Relaxed structures: Fm-3m Pd(111) on Pnma Pt3Ge2(001)

14 cells of Pd(111) on 1 of Pt3Ge2(001), with [2-31] along [010]; the film is strained by +3.8% and −2.7% in the plane and −0.2% along its normal. The learned potential PET-MAD placed the film on the substrate, for up to three pairs of terminations. DFT then relaxed up to 6 Å on each side of the interface, with the rest of the substrate held and the rest of the film rigid, and the same atoms of each slab alone.

The interface (Ge32Pd84Pt48), relaxed in r2SCAN+rVV10:
164
Lattice="7.5684 0 0 0 12.2836 0 0 0 40.32" pbc="T T F"
Ge 3.711 9.257 6.763
Pt 5.719 9.594 8.185
Pt 1.859 8.842 8.336
Ge 3.654 3.029 8.393
Ge 1.828 6.392 8.45
Pt 4.182 7.293 8.381
Pt 7.119 7.311 8.475
Pt 3.398 11.146 8.454
Ge 5.746 12.048 8.482
Pt 0.437 11.117 8.554
Pt 4.246 1.113 9.945
Pt 5.679 3.5 9.944
Pt 3.335 5.029 9.878
Ge 1.881 0.149 10.022
Pt 7.089 1.144 10.042
Pt 0.48 4.994 9.98
Ge 5.692 6 9.952
Ge 3.894 9.206 10.02
Ge 7.457 9.206 10.049
Pt 1.892 2.641 10.169
Pt 1.894 8.754 11.582
Ge 3.929 3.109 11.718
Ge 7.438 3.118 11.706
Ge 1.886 6.193 11.728
Pt 4.23 7.226 11.71
Pt 3.347 11.169 11.734
Pt 7.111 7.239 11.766
Pt 0.458 11.163 11.784
Ge 5.688 12.175 11.773
Pt 5.673 9.631 11.855
Pt 1.892 2.667 13.226
Ge 1.892 0.116 13.428
Pt 4.225 1.121 13.443
Pt 7.128 1.121 13.443
Pt 0.449 5.053 13.471
Pt 3.336 5.053 13.471
Ge 5.676 6.065 13.469
Ge 0.196 9.159 13.456
Ge 3.589 9.159 13.456
Pt 5.676 3.502 13.648
Pt 5.676 9.644 14.977
Ge 0.196 3.018 15.169
Ge 3.589 3.018 15.169
Ge 1.892 6.258 15.197
Pt 4.225 7.263 15.182
Pt 7.128 7.263 15.182
Pt 0.449 11.195 15.154
Pt 3.336 11.195 15.154
Ge 5.676 12.206 15.156
Pt 1.892 8.809 15.399
Pt 5.678 3.499 16.613
Ge 1.849 0.066 16.881
Pt 7.107 1.046 16.941
Pt 4.264 1.113 16.866
Pt 1.839 2.647 16.925
Pt 3.352 5.015 16.945
Pt 0.462 5.093 16.92
Ge 5.666 6.054 16.915
Ge 4.079 9.06 16.966
Ge 7.479 9.322 16.956
Pt 3.479 11.07 18.263
Pt 1.961 8.761 18.4
Ge 7.324 3.233 18.485
Ge 4.054 3.035 18.649
Ge 2.02 6.302 18.635
Pt 7.196 7.266 18.618
Ge 5.813 12.046 18.629
Pt 4.364 7.232 18.773
Pt 5.816 9.587 18.806
Pt 0.629 11.149 18.977
Pt 2.373 1.226 19.232
Pt 7.363 1.277 20.003
Pt 3.34 4.887 20.226
Pt 0.527 5.092 20.154
Pt 5.753 3.529 20.35
Pt 4.745 0.924 20.426
Ge 0.339 9.072 20.395
Ge 5.722 6.097 20.481
Ge 2.891 11.352 20.603
Ge 1.613 2.957 20.77
Pd 4.374 7.437 22.114
Pd 1.726 8.333 22.248
Pd 1.08 10.947 22.157
Pd 6.462 9.223 22.278
Pd 3.87 10.058 22.339
Pd 7.162 6.63 22.377
Pd 6.048 11.851 22.379
Pd 0.711 1.312 22.524
Pd 2.228 5.743 22.476
Pd 3.315 0.443 22.599
Pd 2.98 3.117 22.634
Pd 0.113 3.933 22.562
Pd 5.008 4.87 22.594
Pd 5.582 2.166 22.654
Pd 5.945 7.697 24.588
Pd 3.266 8.55 24.568
Pd 0.547 9.446 24.568
Pd 5.429 10.317 24.624
Pd 3.824 5.969 24.693
Pd 1.113 6.852 24.663
Pd 2.707 11.155 24.676
Pd 0.054 12.057 24.651
Pd 4.938 0.638 24.776
Pd 2.244 1.566 24.794
Pd 7.146 2.431 24.801
Pd 4.46 3.314 24.838
Pd 1.709 4.22 24.78
Pd 6.577 5.098 24.762
Pd 1.589 0.005 26.922
Pd 5.383 6.192 26.927
Pd 2.681 7.058 26.911
Pd 7.518 7.933 26.883
Pd 4.817 8.8 26.869
Pd 2.108 9.655 26.88
Pd 6.987 10.543 26.884
Pd 4.283 11.408 26.93
Pd 6.487 0.89 26.954
Pd 3.788 1.77 26.979
Pd 1.096 2.67 26.976
Pd 5.978 3.552 26.992
Pd 3.256 4.431 26.964
Pd 0.543 5.324 26.952
Pd 3.157 0.254 29.152
Pd 0.454 1.131 29.152
Pd 5.319 2.008 29.152
Pd 2.616 2.886 29.152
Pd 7.482 3.763 29.152
Pd 4.779 4.641 29.152
Pd 2.076 5.518 29.152
Pd 6.941 6.395 29.152
Pd 4.238 7.273 29.152
Pd 1.535 8.15 29.152
Pd 6.4 9.027 29.152
Pd 3.697 9.905 29.152
Pd 0.994 10.782 29.152
Pd 5.86 11.66 29.152
Pd 4.713 0.497 31.358
Pd 2.01 1.374 31.358
Pd 6.875 2.252 31.358
Pd 4.172 3.129 31.358
Pd 1.469 4.006 31.358
Pd 6.334 4.884 31.358
Pd 3.631 5.761 31.358
Pd 0.928 6.638 31.358
Pd 5.794 7.516 31.358
Pd 3.091 8.393 31.358
Pd 0.388 9.271 31.358
Pd 5.253 10.148 31.358
Pd 2.55 11.025 31.358
Pd 7.416 11.903 31.358
Pd 6.262 0.736 33.598
Pd 3.559 1.614 33.598
Pd 0.857 2.491 33.598
Pd 5.722 3.369 33.598
Pd 3.019 4.246 33.598
Pd 0.316 5.123 33.598
Pd 5.181 6.001 33.598
Pd 2.478 6.878 33.598
Pd 7.344 7.756 33.598
Pd 4.641 8.633 33.598
Pd 1.938 9.51 33.598
Pd 6.803 10.388 33.598
Pd 4.1 11.265 33.598
Pd 1.397 12.143 33.598

The strained slab of Fm-3m Pd(111) alone (Pd84), relaxed in r2SCAN+rVV10:
84
Lattice="7.5684 0 0 0 12.2836 0 0 0 25.6" pbc="T T F"
Pd 3.412 0.453 7.246
Pd 0.709 1.33 7.245
Pd 5.573 2.209 7.245
Pd 2.87 3.086 7.246
Pd 0.166 3.963 7.245
Pd 5.033 4.841 7.244
Pd 2.329 5.719 7.244
Pd 7.195 6.596 7.245
Pd 4.491 7.472 7.242
Pd 1.786 8.352 7.242
Pd 6.65 9.228 7.244
Pd 3.954 10.105 7.245
Pd 1.251 10.98 7.247
Pd 6.117 11.861 7.246
Pd 4.955 0.675 9.486
Pd 2.252 1.553 9.486
Pd 7.116 2.431 9.486
Pd 4.413 3.306 9.486
Pd 1.708 4.186 9.486
Pd 6.574 5.064 9.486
Pd 3.872 5.938 9.485
Pd 1.168 6.818 9.485
Pd 6.032 7.696 9.485
Pd 3.331 8.571 9.482
Pd 0.628 9.45 9.485
Pd 5.494 10.328 9.487
Pd 2.792 11.204 9.487
Pd 0.09 12.082 9.487
Pd 1.646 0.03 11.698
Pd 6.512 0.907 11.698
Pd 3.809 1.785 11.698
Pd 1.105 2.662 11.698
Pd 5.971 3.54 11.698
Pd 3.267 4.416 11.697
Pd 0.563 5.295 11.698
Pd 5.428 6.174 11.698
Pd 2.726 7.048 11.697
Pd 0.023 7.927 11.697
Pd 4.887 8.805 11.697
Pd 2.185 9.681 11.698
Pd 7.052 10.559 11.698
Pd 4.349 11.437 11.698
Pd 3.21 0.27 13.912
Pd 0.507 1.147 13.912
Pd 5.372 2.025 13.912
Pd 2.669 2.902 13.912
Pd 7.535 3.78 13.912
Pd 4.832 4.657 13.912
Pd 2.129 5.534 13.912
Pd 6.994 6.412 13.912
Pd 4.291 7.289 13.912
Pd 1.588 8.166 13.912
Pd 6.454 9.044 13.912
Pd 3.751 9.921 13.912
Pd 1.048 10.799 13.912
Pd 5.913 11.676 13.912
Pd 4.766 0.513 16.118
Pd 2.063 1.391 16.118
Pd 6.928 2.268 16.118
Pd 4.225 3.145 16.118
Pd 1.522 4.023 16.118
Pd 6.388 4.9 16.118
Pd 3.685 5.777 16.118
Pd 0.982 6.655 16.118
Pd 5.847 7.532 16.118
Pd 3.144 8.41 16.118
Pd 0.441 9.287 16.118
Pd 5.306 10.165 16.118
Pd 2.603 11.042 16.118
Pd 7.469 11.919 16.118
Pd 6.316 0.753 18.358
Pd 3.613 1.63 18.358
Pd 0.91 2.508 18.358
Pd 5.775 3.385 18.358
Pd 3.072 4.262 18.358
Pd 0.369 5.14 18.358
Pd 5.234 6.017 18.358
Pd 2.531 6.895 18.358
Pd 7.397 7.772 18.358
Pd 4.694 8.649 18.358
Pd 1.991 9.527 18.358
Pd 6.856 10.404 18.358
Pd 4.153 11.282 18.358
Pd 1.45 12.159 18.358

The interface (Ge32Pd84Pt48), relaxed in r2SCAN+rVV10:
164
Lattice="7.5684 0 0 0 12.2836 0 0 0 40.32" pbc="T T F"
Ge 0.092 9.242 6.722
Ge 3.7 9.252 6.72
Ge 1.889 6.27 8.25
Pt 5.679 9.644 8.15
Pt 1.897 8.779 8.349
Ge 5.675 12.196 8.303
Pt 4.211 7.31 8.395
Pt 7.149 7.307 8.393
Pt 0.41 11.128 8.47
Pt 3.376 11.127 8.47
Ge 1.893 0.221 9.928
Pt 0.486 5.011 9.9
Pt 3.3 5.011 9.896
Ge 5.676 5.959 9.877
Pt 4.261 1.144 9.984
Pt 7.094 1.151 9.982
Pt 5.675 3.49 9.978
Ge 3.914 9.215 10.049
Ge 7.442 9.217 10.047
Pt 1.896 2.686 10.18
Pt 1.892 8.727 11.526
Ge 3.904 3.128 11.63
Ge 7.454 3.13 11.627
Ge 1.893 6.174 11.673
Pt 4.25 7.232 11.7
Pt 7.102 7.234 11.697
Pt 0.468 11.175 11.705
Pt 3.319 11.167 11.711
Ge 5.677 12.201 11.7
Pt 5.676 9.665 11.853
Pt 1.892 2.667 13.18
Ge 1.892 0.116 13.381
Pt 4.225 1.121 13.396
Pt 7.128 1.121 13.396
Pt 0.449 5.053 13.425
Pt 3.336 5.053 13.425
Ge 5.676 6.065 13.423
Ge 0.196 9.159 13.409
Ge 3.589 9.159 13.409
Pt 5.676 3.502 13.602
Pt 5.676 9.644 14.93
Ge 0.196 3.018 15.123
Ge 3.589 3.018 15.123
Pt 4.225 7.263 15.136
Pt 7.128 7.263 15.136
Pt 0.449 11.195 15.107
Pt 3.336 11.195 15.107
Ge 5.676 12.206 15.109
Ge 1.892 6.258 15.151
Pt 1.892 8.809 15.352
Pt 5.678 3.445 16.55
Pt 4.182 1.082 16.836
Pt 0.402 5.009 16.795
Pt 3.332 5.01 16.792
Ge 5.68 6.028 16.79
Ge 7.398 9.27 16.828
Ge 1.878 0.051 16.942
Pt 7.074 1.052 16.924
Ge 3.936 9.367 16.886
Pt 1.828 2.658 17.079
Pt 1.837 8.835 18.218
Ge 1.845 6.347 18.279
Pt 4.224 7.288 18.347
Pt 7.07 7.113 18.623
Ge 5.668 12.133 18.63
Ge 3.753 2.733 18.713
Ge 7.249 3.048 18.652
Pt 5.744 9.653 18.669
Pt 0.534 11.201 18.706
Pt 3.346 11.105 18.817
Pt 5.217 4.66 19.066
Pt 1.68 2.891 20.097
Pt 7.031 1.161 20.222
Pt 4.312 1.034 20.329
Pt 0.224 9.07 20.413
Ge 4.106 9.057 20.415
Ge 1.878 0.224 20.467
Pt 2.396 7.218 20.463
Ge 3.179 4.863 20.63
Ge 6.79 5.702 20.612
Pd 0.971 11.152 22.245
Pd 5.532 2.439 22.311
Pd 0.142 4.216 22.252
Pd 5.011 5.067 22.255
Pd 4.362 7.689 22.446
Pd 3.726 10.382 22.374
Pd 5.895 12.134 22.399
Pd 0.63 1.577 22.54
Pd 2.821 3.309 22.522
Pd 7.13 7.009 22.49
Pd 6.334 9.553 22.462
Pd 3.177 0.671 22.624
Pd 1.698 8.626 22.599
Pd 2.18 5.925 22.687
Pd 6.487 5.342 24.626
Pd 7.504 0.069 24.674
Pd 4.83 0.975 24.715
Pd 6.988 2.725 24.651
Pd 4.338 3.585 24.671
Pd 3.823 6.192 24.739
Pd 5.904 7.986 24.722
Pd 0.441 9.739 24.692
Pd 5.308 10.636 24.694
Pd 2.594 11.436 24.721
Pd 2.125 1.835 24.808
Pd 1.578 4.435 24.771
Pd 1.047 7.109 24.816
Pd 3.229 8.832 24.753
Pd 6.365 1.195 26.934
Pd 5.836 3.829 26.913
Pd 5.313 6.453 26.939
Pd 2.023 9.948 26.944
Pd 6.89 10.849 26.931
Pd 4.182 11.726 26.94
Pd 1.479 0.3 26.954
Pd 3.68 2.076 26.962
Pd 0.938 2.942 26.965
Pd 3.138 4.685 26.951
Pd 0.408 5.577 26.956
Pd 2.612 7.316 26.976
Pd 7.442 8.224 26.971
Pd 4.75 9.098 26.954
Pd 3.045 0.538 29.169
Pd 0.342 1.415 29.169
Pd 5.207 2.292 29.169
Pd 2.504 3.17 29.169
Pd 7.369 4.047 29.169
Pd 4.666 4.925 29.169
Pd 1.963 5.802 29.169
Pd 6.829 6.679 29.169
Pd 4.126 7.557 29.169
Pd 1.423 8.434 29.169
Pd 6.288 9.312 29.169
Pd 3.585 10.189 29.169
Pd 0.882 11.066 29.169
Pd 5.747 11.944 29.169
Pd 4.6 0.781 31.375
Pd 1.897 1.658 31.375
Pd 6.763 2.536 31.375
Pd 4.06 3.413 31.375
Pd 1.357 4.29 31.375
Pd 6.222 5.168 31.375
Pd 3.519 6.045 31.375
Pd 0.816 6.923 31.375
Pd 5.682 7.8 31.375
Pd 2.979 8.677 31.375
Pd 0.276 9.555 31.375
Pd 5.141 10.432 31.375
Pd 2.438 11.31 31.375
Pd 7.303 12.187 31.375
Pd 1.285 0.143 33.614
Pd 6.15 1.02 33.614
Pd 3.447 1.898 33.614
Pd 0.744 2.775 33.614
Pd 5.609 3.653 33.614
Pd 2.906 4.53 33.614
Pd 0.203 5.407 33.614
Pd 5.069 6.285 33.614
Pd 2.366 7.162 33.614
Pd 7.231 8.04 33.614
Pd 4.528 8.917 33.614
Pd 1.825 9.794 33.614
Pd 6.691 10.672 33.614
Pd 3.988 11.549 33.614

The interface (Ge32Pd84Pt48), relaxed in r2SCAN+rVV10:
164
Lattice="7.5684 0 0 0 12.2836 0 0 0 40.32" pbc="T T F"
Ge 0.106 3.059 6.729
Ge 3.685 3.066 6.728
Pt 5.678 3.48 8.126
Ge 5.675 6.035 8.283
Pt 4.197 1.144 8.441
Pt 7.163 1.141 8.44
Pt 1.897 2.645 8.424
Ge 1.895 0.149 8.501
Pt 0.403 4.982 8.455
Pt 3.383 4.98 8.456
Ge 1.893 6.31 9.941
Ge 5.677 12.05 9.916
Pt 4.266 7.272 9.979
Pt 7.09 7.278 9.975
Pt 1.896 8.787 10.003
Pt 0.46 11.13 10.011
Pt 3.326 11.13 10.013
Ge 3.924 3.106 10.067
Ge 7.431 3.107 10.064
Pt 5.677 9.585 10.229
Pt 1.892 2.617 11.548
Ge 1.891 0.09 11.715
Pt 4.249 1.107 11.704
Pt 7.103 1.108 11.703
Pt 0.471 5.049 11.75
Ge 5.678 6.083 11.723
Ge 0.134 9.171 11.677
Ge 3.655 9.171 11.679
Pt 3.317 5.042 11.755
Pt 5.677 3.537 11.864
Pt 5.676 9.644 13.241
Ge 0.196 3.018 13.433
Ge 3.589 3.018 13.433
Pt 4.225 7.263 13.446
Pt 7.128 7.263 13.446
Pt 0.449 11.195 13.418
Pt 3.336 11.195 13.418
Ge 5.676 12.206 13.419
Ge 1.892 6.258 13.461
Pt 1.892 8.809 13.663
Pt 5.676 3.475 14.93
Pt 0.441 5.021 15.146
Pt 3.344 5.021 15.146
Ge 5.676 6.026 15.131
Ge 1.892 0.077 15.173
Pt 4.233 1.089 15.175
Pt 7.12 1.089 15.175
Ge 3.98 9.266 15.159
Ge 7.373 9.266 15.159
Pt 1.892 2.64 15.352
Pt 1.888 8.733 16.66
Pt 7.123 7.232 16.833
Pt 3.337 11.153 16.844
Ge 4.035 3.052 16.941
Ge 1.924 6.181 16.934
Pt 4.264 7.201 16.878
Pt 0.463 11.157 16.867
Ge 7.545 3.364 16.974
Pt 5.641 9.658 17.017
Ge 5.58 12.25 16.954
Pt 7.234 1.241 18.192
Pt 2.033 2.754 18.349
Ge 2.071 0.304 18.364
Ge 3.569 9.107 18.497
Ge 0.118 9.11 18.552
Pt 5.723 3.641 18.705
Pt 3.354 5.051 18.745
Ge 5.758 6.088 18.667
Pt 0.534 5.124 18.781
Pt 4.453 1.199 18.986
Pt 6.264 11.119 19.373
Pt 3.378 11.183 20.008
Pt 4.298 7.298 20.201
Pt 7.119 7.414 20.297
Pt 1.918 8.812 20.285
Pt 1.146 1.106 20.476
Ge 6.369 2.067 20.506
Ge 1.968 6.202 20.504
Ge 0.789 10.973 20.692
Ge 5.303 9.457 20.82
Pd 2.94 3.159 21.059
Pd 5.6 4.019 21.923
Pd 0.672 4.954 22.137
Pd 5 1.452 22.353
Pd 3.441 5.605 22.354
Pd 0.221 2.429 22.547
Pd 6.026 6.6 22.526
Pd 4.548 11.104 22.514
Pd 7.199 12.033 22.494
Pd 2.477 0.699 22.606
Pd 1.295 7.508 22.602
Pd 3.943 8.42 22.625
Pd 6.825 9.281 22.598
Pd 1.91 10.249 22.665
Pd 4.343 3.027 24.489
Pd 7.014 3.913 24.593
Pd 2.157 4.73 24.563
Pd 6.574 1.272 24.715
Pd 1.736 2.149 24.729
Pd 4.898 5.598 24.68
Pd 0.069 6.474 24.717
Pd 3.964 0.374 24.756
Pd 2.82 7.324 24.792
Pd 5.555 8.229 24.797
Pd 0.728 9.121 24.839
Pd 3.439 10.008 24.829
Pd 6.122 10.881 24.753
Pd 1.223 11.807 24.777
Pd 3.271 1.906 26.932
Pd 5.916 2.787 26.896
Pd 1.058 3.655 26.892
Pd 3.755 4.514 26.879
Pd 6.491 5.39 26.933
Pd 1.637 6.254 26.95
Pd 5.458 0.137 26.965
Pd 0.557 1.035 26.961
Pd 4.371 7.129 26.976
Pd 7.091 8.014 26.987
Pd 2.244 8.895 27.006
Pd 4.952 9.78 26.995
Pd 0.063 10.671 26.981
Pd 2.754 11.554 26.975
Pd 2.122 0.787 29.174
Pd 4.825 1.665 29.174
Pd 7.528 2.542 29.174
Pd 2.662 3.42 29.174
Pd 5.365 4.297 29.174
Pd 0.5 5.174 29.174
Pd 3.203 6.052 29.174
Pd 5.906 6.929 29.174
Pd 1.04 7.807 29.174
Pd 3.743 8.684 29.174
Pd 6.447 9.562 29.174
Pd 1.581 10.439 29.174
Pd 4.284 11.316 29.174
Pd 6.987 12.194 29.174
Pd 3.678 0.544 31.38
Pd 6.38 1.422 31.38
Pd 1.515 2.299 31.38
Pd 4.218 3.176 31.38
Pd 6.921 4.054 31.38
Pd 2.056 4.931 31.38
Pd 4.759 5.809 31.38
Pd 7.462 6.686 31.38
Pd 2.596 7.564 31.38
Pd 5.299 8.441 31.38
Pd 0.434 9.318 31.38
Pd 3.137 10.196 31.38
Pd 5.84 11.073 31.38
Pd 0.974 11.95 31.38
Pd 5.227 0.305 33.62
Pd 0.362 1.182 33.62
Pd 3.065 2.059 33.62
Pd 5.768 2.937 33.62
Pd 0.902 3.814 33.62
Pd 3.606 4.692 33.62
Pd 6.309 5.569 33.62
Pd 1.443 6.446 33.62
Pd 4.146 7.324 33.62
Pd 6.849 8.201 33.62
Pd 1.984 9.079 33.62
Pd 4.687 9.956 33.62
Pd 7.39 10.833 33.62
Pd 2.524 11.711 33.62
